Relaxed structures from a DFT study of an ordered monolayer of the thiol C18H38S (R-SH → RS* + H*, R = octadecyl, H* on a surface anion) on bare wurtzite ZnO(10-10)

They can include metastable forms, forms that only their symmetry keeps from distorting, and reference structures, such as a clean host or a free molecule. Many lattices were held, and may come from another functional. Learned potentials proposed many of the starting structures, and made any amorphous part.

A slab (36 C, 76 H, 24 O, 2 S and 24 Zn atoms), relaxed in rev-vdW-DF2 with the first 24 atoms held:
162
Lattice="-6.4513 5.1962 0 -3.2257 -5.1962 0 0 0 54" pbc="T T F"
O -4.84 -3.225 1
O -8.066 1.972 1
O -4.84 1.972 1
Zn -8.07 0.163 1.344
Zn -4.844 0.163 1.344
Zn -1.618 0.163 1.344
Zn -3.227 -2.618 1.815
Zn -6.453 2.578 1.815
Zn -3.227 2.578 1.815
O -6.457 -0.655 1.964
O -3.231 -0.655 1.964
O -6.457 4.541 1.964
O -3.223 -3.256 3.765
O -6.449 1.941 3.765
O -3.223 1.941 3.765
Zn -6.452 -0.017 3.878
Zn -3.227 -0.017 3.878
Zn -6.452 5.179 3.878
Zn -4.836 -2.64 4.675
Zn -8.061 2.556 4.675
Zn -4.836 2.556 4.675
O -8.065 -0.666 4.758
O -4.839 -0.666 4.758
O -1.613 -0.666 4.758
O -4.808 -3.276 6.582
Zn -8.065 -0.007 6.642
Zn -4.839 -0.023 6.64
O -8.056 1.973 6.633
O -4.859 1.953 6.575
Zn -1.611 -0.067 6.66
Zn -3.215 2.549 7.493
O -6.452 -0.653 7.609
O -3.25 -0.705 7.568
Zn -6.433 2.574 7.618
O -6.426 4.566 7.634
Zn -3.236 -2.693 7.655
O -3.229 1.901 9.327
Zn -3.149 -0.085 9.432
Zn -6.465 -0.009 9.449
Zn -0.074 -0.027 9.538
O -6.378 1.943 9.512
O -3.256 -3.228 9.604
O -1.635 -0.671 10.424
Zn -4.945 -2.807 10.544
O -8.059 -0.727 10.459
O -4.849 -0.741 10.455
Zn -4.762 2.429 10.535
Zn -8.022 2.622 10.609
H -8.057 -0.254 11.345
H -4.744 -0.327 11.343
S -3.305 1.667 12.232
S -7.48 1.52 12.517
H -1.272 -0.777 13.309
H -3.007 -2.598 13.442
H -6.049 -0.711 13.363
H -4.795 2.872 13.65
C -1.977 -2.765 13.801
C -3.745 2.563 13.778
C -6.118 -1.442 14.188
C -1.317 -1.445 14.19
H -5.09 -1.77 14.43
H -6.723 3.549 14.492
H -3.725 1.798 14.57
H -8.495 1.765 14.677
H -3.07 -0.482 15.019
H -4.458 -3.971 15.06
H -7.805 -0.485 15.115
H -5.962 1.206 15.11
C -2.049 -0.759 15.346
C -6.774 -0.771 15.4
C -6.054 0.467 15.927
C -1.327 0.481 15.873
H -6.877 -1.511 16.218
H -2.177 -1.48 16.177
H -5.022 0.201 16.228
H -0.292 0.204 16.156
H -4.423 -2.096 16.841
H -7.822 1.341 16.815
H -3.057 1.394 16.8
H -6.016 3.104 16.839
C -6.783 1.098 17.114
C -2.023 1.113 17.079
C -4.531 -2.855 17.639
C -6.111 2.359 17.653
H -3.501 -3.135 17.936
H -6.872 0.353 17.928
H -2.124 0.353 17.879
H -5.077 2.117 17.968
H -6.285 -1.962 18.534
H -1.437 -1.949 18.508
H -9.287 -0.212 18.591
H -4.436 -0.241 18.599
C -5.253 -2.232 18.835
C -6.86 2.986 18.828
C -4.557 -0.995 19.401
C -6.177 4.23 19.394
H -5.361 -2.991 19.634
H -6.976 2.234 19.633
H -3.532 -1.265 19.721
H -5.149 3.967 19.714
H -1.502 -0.076 20.249
H -6.333 -0.101 20.253
H -4.496 1.626 20.348
H -2.887 -3.548 20.352
C -5.307 -0.368 20.577
C -0.477 -0.345 20.571
C -3.016 -4.305 21.15
C -4.623 0.872 21.15
H -5.43 -1.123 21.378
H -7.051 4.092 21.368
H -8.444 0.62 21.479
H -3.6 0.606 21.481
H -4.797 -3.413 21.992
H -6.406 1.767 21.986
H -2.955 -1.691 22.111
H -4.565 3.491 22.103
C -3.775 -3.684 22.322
C -5.384 1.498 22.319
C -3.092 -2.448 22.908
C -4.702 2.736 22.902
H -3.905 -4.443 23.118
H -5.516 0.742 23.117
H -2.072 -2.72 23.246
H -3.684 2.464 23.242
H -4.879 -1.553 23.733
H -6.491 3.634 23.723
H -7.875 0.157 23.863
H -3.036 0.165 23.877
C -3.861 -1.827 24.073
C -5.473 3.361 24.065
C -8.019 -0.601 24.657
C -3.181 -0.595 24.669
H -4.003 -2.588 24.866
H -5.614 2.603 24.86
H -7.003 -0.875 25.003
H -2.165 -0.871 25.014
H -3.36 -4.899 25.468
H -4.972 0.304 25.481
H -7.974 2.013 25.641
H -3.128 2.015 25.657
C -8.798 0.019 25.818
C -3.959 0.023 25.831
C -8.121 1.246 26.427
C -3.28 1.248 26.442
H -4.111 -0.742 26.617
H -5.722 4.452 26.606
H -7.107 0.97 26.776
H -2.269 0.968 26.794
H -3.464 -3.063 27.237
H -5.076 2.139 27.247
H -6.458 -1.326 27.448
H -1.62 -1.33 27.439
C -2.453 -3.34 27.59
C -4.066 1.861 27.602
C -6.607 -2.111 28.208
C -1.77 -2.115 28.198
H -2.603 -4.111 28.37
H -4.218 1.091 28.383
H -5.615 -2.371 28.614
H -7.229 2.821 28.605
H -7.2 -1.675 29.027
H -2.365 -1.68 29.017

A slab (36 C, 76 H, 24 O, 2 S and 24 Zn atoms), relaxed in rev-vdW-DF2 with the first 24 atoms held:
162
Lattice="9.677 0 0 0 5.1962 0 0 0 54" pbc="T T F"
O 1.611 1.972 1
O 4.837 1.972 1
O 8.062 1.972 1
Zn 1.607 0.163 1.344
Zn 4.833 0.163 1.344
Zn 8.059 0.163 1.344
Zn 3.224 2.578 1.815
Zn 6.45 2.578 1.815
Zn 9.676 2.578 1.815
O 3.22 4.541 1.964
O 6.446 4.541 1.964
O 9.671 4.541 1.964
O 0.003 1.941 3.765
O 3.228 1.941 3.765
O 6.454 1.941 3.765
Zn -0.001 5.179 3.878
Zn 3.225 5.179 3.878
Zn 6.45 5.179 3.878
Zn 1.616 2.556 4.675
Zn 4.841 2.556 4.675
Zn 8.067 2.556 4.675
O 1.612 4.53 4.758
O 4.838 4.53 4.758
O 8.064 4.53 4.758
O 4.803 1.931 6.588
O 8.101 1.938 6.562
O 1.614 1.956 6.625
Zn 8.074 5.161 6.645
Zn 4.828 5.142 6.655
Zn 1.621 5.166 6.651
Zn 6.458 2.519 7.505
Zn 3.229 2.53 7.644
Zn 9.665 2.547 7.602
O 0.006 4.544 7.64
O 3.21 4.526 7.628
O 6.468 4.504 7.562
O 6.518 1.856 9.328
Zn 0.001 0.014 9.47
O 9.611 1.978 9.512
Zn 3.361 5.122 9.522
Zn 6.358 5.102 9.452
O 3.245 1.918 9.567
O 4.871 4.419 10.432
O 1.624 4.48 10.448
Zn 4.964 2.485 10.495
O 8.092 4.491 10.495
Zn 1.622 2.413 10.582
Zn 7.986 2.419 10.604
H 1.655 4.852 11.359
H 8.04 4.887 11.392
S 6.409 1.953 12.329
S 0.944 1.632 12.59
H 5.798 4.278 12.638
H 0.193 3.928 12.856
C 6.106 3.477 13.328
C 0.721 3.212 13.508
H 1.71 3.646 13.735
H 7.048 3.768 13.815
H 4.155 2.716 13.883
H 4.054 5.153 14.266
C 5.016 3.218 14.367
H 8.681 2.429 14.55
H 8.695 4.983 14.604
C 9.587 3.02 14.782
C 4.547 4.518 15.027
H 5.391 2.512 15.133
C 9.189 4.37 15.384
H 5.426 5.094 15.377
H 0.487 2.422 15.513
H 0.42 4.937 15.664
H 2.739 3.67 15.88
H 2.529 0.967 16.031
C 3.597 4.292 16.205
H 7.281 0.953 16.286
H 7.381 3.63 16.314
C 8.26 4.247 16.588
C 3.081 0.403 16.809
H 4.115 3.701 16.987
C 7.783 0.405 17.108
H 3.943 1.041 17.088
H 8.659 1.023 17.388
H 8.771 3.695 17.402
H 1.121 2.081 17.826
H 1.327 4.756 17.768
C 2.185 0.208 18.033
H 5.834 2.189 18.012
H 5.962 4.867 18.016
C 6.835 0.291 18.299
C 1.669 1.525 18.614
C 6.352 1.64 18.825
H 2.744 4.852 18.815
H 2.529 2.168 18.886
H 7.225 2.264 19.099
H 7.34 4.936 19.117
H 9.573 0.714 19.561
H 9.402 3.238 19.601
H 4.545 0.891 19.751
C 0.76 1.352 19.831
H 4.412 3.41 19.767
C 5.419 1.512 20.027
C 0.257 2.68 20.398
H 1.305 0.798 20.622
C 4.937 2.855 20.57
H 1.123 3.312 20.676
H 5.938 0.956 20.834
H 5.81 3.478 20.843
H 8.14 1.9 21.33
H 7.995 4.423 21.354
H 3.141 2.089 21.506
H 2.997 4.609 21.525
C 9.009 2.528 21.606
C 4.013 2.716 21.778
C 8.517 3.866 22.158
C 3.525 4.054 22.327
H 9.537 1.972 22.406
H 9.388 4.491 22.435
H 4.54 2.161 22.58
H 4.396 4.681 22.599
H 6.576 0.429 23.095
H 6.715 3.105 23.089
H 1.585 0.608 23.284
H 1.731 3.285 23.263
C 7.587 3.731 23.363
C 2.602 3.912 23.536
C 7.099 5.075 23.903
C 2.115 0.055 24.086
H 7.971 0.505 24.172
H 8.108 3.179 24.17
H 3.13 3.356 24.336
H 2.988 0.682 24.353
H 5.138 1.634 24.831
H 5.302 4.317 24.848
H 0.166 1.801 25.019
H 0.328 4.48 25.035
C 6.172 4.95 25.112
C 1.195 5.116 25.299
C 5.681 1.102 25.638
C 0.701 1.265 25.828
H 6.553 1.74 25.88
H 6.699 4.411 25.924
H 1.571 1.902 26.081
H 1.728 4.576 26.106
H 3.906 0.354 26.632
H 3.732 2.859 26.572
H 8.451 3.034 26.748
H 8.588 0.52 26.796
C 4.779 0.994 26.867
C 9.463 1.151 27.047
C 4.292 2.349 27.379
C 8.981 2.506 27.564
H 5.164 2.994 27.591
H 5.324 0.469 27.677
H 0.18 3.135 27.807
H 0.318 0.617 27.859
H 2.529 1.613 28.436
H 7.184 1.777 28.563
C 3.415 2.242 28.626
C 8.07 2.396 28.785
H 3.06 3.23 28.96
H 7.715 3.384 29.119
H 3.972 1.785 29.461
H 8.598 1.926 29.631

A slab (18 C, 38 H, 16 O, 1 S and 16 Zn atoms), relaxed in rev-vdW-DF2 with the first 16 atoms held:
89
Lattice="6.4513 0 0 0 5.1962 0 0 0 54" pbc="T T F"
O 1.611 1.972 1
O 4.837 1.972 1
Zn 1.607 0.163 1.344
Zn 4.833 0.163 1.344
Zn 3.224 2.578 1.815
Zn 6.45 2.578 1.815
O 3.22 4.541 1.964
O 6.446 4.541 1.964
O 0.003 1.941 3.765
O 3.228 1.941 3.765
Zn 3.225 5.179 3.878
Zn 6.45 5.179 3.878
Zn 1.616 2.556 4.675
Zn 4.841 2.556 4.675
O 1.612 4.53 4.758
O 4.838 4.53 4.758
O 1.667 1.938 6.59
O 4.78 1.945 6.595
Zn 1.647 5.152 6.649
Zn 4.811 5.161 6.656
Zn 0.001 2.537 7.461
O 6.45 4.518 7.536
Zn 3.218 2.536 7.684
O 3.233 4.534 7.676
O 0.005 1.885 9.296
Zn 0.129 5.118 9.407
Zn 3.112 5.14 9.575
O 3.2 1.947 9.651
O 4.866 4.486 10.405
Zn 4.926 2.412 10.459
Zn 1.46 2.566 10.541
O 1.575 4.488 10.504
H 4.978 4.856 11.308
S 6.31 1.848 12.285
H 3.875 3.541 12.727
H 6.324 4.159 13.037
C 5.904 3.223 13.439
C 4.402 3.341 13.683
H 2.095 4.911 13.885
H 4.006 2.372 14.04
H 4.508 0.2 14.34
H 6.427 3.009 14.385
C 4.055 4.446 14.68
C 2.549 4.626 14.855
H 2.098 3.652 15.131
H 0.199 0.866 15.18
H 2.615 1.45 15.626
H 4.518 4.22 15.66
C 2.191 0.469 15.916
C 0.69 0.618 16.141
H 0.268 4.838 16.45
H 4.791 2.071 16.469
H 2.68 0.204 16.874
H 0.763 2.649 16.885
C 0.34 1.671 17.19
C 5.291 1.822 17.425
H 4.869 0.846 17.735
H 2.95 3.294 17.747
H 0.837 1.419 18.147
H 5.373 3.853 18.167
C 4.945 2.878 18.472
C 3.445 3.036 18.703
H 3.017 2.06 19.006
H 1.108 4.518 19.039
H 5.439 2.624 19.43
H 3.535 5.062 19.455
C 3.103 4.087 19.756
C 1.604 4.25 19.992
H 1.171 3.276 20.29
H 5.727 0.576 20.373
H 3.598 3.825 20.711
H 1.708 1.076 20.754
C 1.275 0.101 21.054
C 6.231 0.272 21.311
H 5.791 4.489 21.583
H 3.936 1.787 21.731
H 1.779 5.028 22.002
H 6.391 2.26 22.143
C 5.929 1.289 22.41
C 4.44 1.499 22.674
H 3.979 0.54 22.979
H 2.13 3.017 23.097
H 6.425 0.969 23.347
H 4.61 3.518 23.421
C 4.163 2.558 23.741
C 2.672 2.749 24.019
H 2.22 1.821 24.406
H 4.685 2.278 24.675
H 2.492 3.545 24.759

A slab (18 C, 38 H, 16 O, 1 S and 16 Zn atoms), relaxed in rev-vdW-DF2 with the first 16 atoms held:
89
Lattice="6.4513 0 0 0 5.1962 0 0 0 54" pbc="T T F"
O 1.611 1.972 1
O 4.837 1.972 1
Zn 1.607 0.163 1.344
Zn 4.833 0.163 1.344
Zn 3.224 2.578 1.815
Zn 6.45 2.578 1.815
O 3.22 4.541 1.964
O 6.446 4.541 1.964
O 0.003 1.941 3.765
O 3.228 1.941 3.765
Zn 3.225 5.179 3.878
Zn 6.45 5.179 3.878
Zn 1.616 2.556 4.675
Zn 4.841 2.556 4.675
O 1.612 4.53 4.758
O 4.838 4.53 4.758
O 1.613 1.931 6.582
O 4.832 1.943 6.603
Zn 1.612 5.146 6.656
Zn 4.832 5.152 6.656
Zn 0.016 2.539 7.557
Zn 3.203 2.541 7.57
O 3.219 4.529 7.617
O 6.45 4.527 7.606
O 0.03 1.918 9.46
O 3.191 1.925 9.481
Zn 3.274 5.144 9.521
Zn 6.389 5.138 9.507
Zn 4.845 2.681 10.14
O 1.607 4.428 10.399
O 4.835 4.531 10.477
Zn 1.606 2.437 10.636
H 1.567 4.921 11.293
S 1.396 1.329 12.576
H 3.795 0.859 12.658
H 3.776 3.365 12.694
C 3.084 1.396 13.311
C 3.573 2.805 13.631
H 5.617 4.713 13.939
H 5.625 2.202 13.982
H 2.769 3.363 14.146
H 3.001 0.81 14.241
C 4.832 2.771 14.499
C 5.368 4.154 14.863
H 0.953 3.544 15.228
H 0.861 0.879 15.293
H 4.611 2.211 15.429
H 4.576 4.736 15.374
C 0.15 4.089 15.761
C 0.66 0.266 16.192
H 2.71 4.855 16.525
H 2.637 2.183 16.57
H 6.311 0.8 16.741
H 6.374 3.482 16.659
C 1.911 0.205 17.064
C 2.426 1.582 17.476
H 4.471 0.97 17.819
H 4.424 3.492 17.846
H 1.626 2.128 18.013
H 1.704 4.799 17.97
C 3.674 1.525 18.352
C 4.199 2.901 18.756
H 6.236 2.273 19.116
H 6.202 4.8 19.147
H 3.459 0.932 19.262
H 3.401 3.459 19.283
C 5.44 2.835 19.642
C 5.972 4.206 20.053
H 1.558 3.574 20.406
H 1.548 0.894 20.49
H 5.211 2.243 20.55
H 5.177 4.766 20.582
C 0.76 4.125 20.942
C 1.293 0.29 21.383
H 0.53 3.516 21.837
H 3.31 4.816 21.771
H 0.492 0.85 21.904
H 3.297 2.154 21.859
C 2.513 0.184 22.295
C 3.066 1.534 22.748
H 5.089 0.848 23.056
H 5.117 3.393 23.178
H 2.252 4.773 23.184
H 2.284 2.086 23.304
C 4.319 1.411 23.616
C 4.885 2.761 24.051
H 4.088 0.798 24.506
H 5.81 2.646 24.638
H 4.16 3.315 24.67

A slab (18 C, 38 H, 16 O, 1 S and 16 Zn atoms), relaxed in rev-vdW-DF2 with the first 16 atoms held:
89
Lattice="-3.2257 5.1962 0 -3.2257 -5.1962 0 0 0 54" pbc="T T F"
O -4.84 1.972 1
O -1.615 1.972 1
Zn -4.844 0.163 1.344
Zn -1.618 0.163 1.344
Zn -3.227 -2.618 1.815
Zn -3.227 2.578 1.815
O -3.231 -0.655 1.964
O -3.231 4.541 1.964
O -3.223 -3.255 3.765
O -3.223 1.941 3.765
Zn -3.227 -0.017 3.878
Zn -3.227 5.179 3.878
Zn -4.836 2.556 4.675
Zn -1.61 2.556 4.675
O -4.839 -0.666 4.758
O -1.613 -0.666 4.758
Zn -1.599 -0.024 6.648
O -4.814 1.934 6.59
O -1.638 1.956 6.597
Zn -4.847 -0.049 6.654
Zn -3.219 -2.608 7.498
O -3.211 -0.615 7.629
O -3.236 4.481 7.584
Zn -3.234 2.498 7.657
O -3.229 -3.303 9.314
Zn -6.36 -0.076 9.446
Zn -3.305 -0.037 9.531
O -3.249 1.958 9.646
Zn -1.736 -2.787 10.549
Zn -4.741 -2.61 10.472
O -4.851 -0.682 10.46
O -1.596 -0.716 10.457
H -1.519 -0.317 11.35
S -3.288 -3.286 12.297
H -3.318 -0.918 12.882
H -2.445 3.605 12.913
C -3.596 -1.848 13.406
C -5.063 -1.789 13.817
H -2.153 2.422 14.212
H -2.942 -1.969 14.285
H -0.948 -0.387 14.283
H -5.005 0.275 14.463
C -5.345 -0.703 14.855
C -3.603 4.585 15.205
H -3.957 3.597 15.562
H -2.757 0.742 15.687
H -4.758 -0.9 15.772
H -3.567 -3.759 15.899
C -0.691 0.449 16.26
C -2.176 0.535 16.606
H -2.524 -0.454 16.967
H -4.558 1.898 17.082
H -3.336 -4.956 17.179
H -2.143 2.584 17.301
C -2.495 1.595 17.658
C -3.98 1.684 18.002
H -4.334 0.696 18.358
H -3.134 -2.143 18.483
H -1.917 1.385 18.579
H -3.941 3.732 18.7
C -4.296 2.744 19.056
C -2.555 -2.359 19.402
H -2.912 -3.346 19.758
H -4.932 -0.983 19.886
H -3.718 2.53 19.976
H -2.507 -0.312 20.101
C -2.867 -1.298 20.457
C -4.351 -1.198 20.804
H -4.709 -2.183 21.163
H -0.27 0.215 21.318
H -2.29 -1.515 21.376
H -4.297 0.85 21.499
C -4.654 -0.135 21.859
C -6.134 -0.032 22.224
H -3.273 4.173 22.558
H -4.066 -0.351 22.772
H -2.027 1.363 22.77
H -2.806 -3.204 22.974
C -3.186 -4.19 23.31
C -1.437 1.14 23.68
H -1.812 0.167 24.054
H -5.829 0.751 24.216
H -3.786 2.587 24.204
H -4.547 -2.005 24.346
C -1.699 2.224 24.728
C -3.176 2.358 25.094
H -3.564 1.42 25.525
H -4.333 -3.193 25.635
H -3.343 3.161 25.829
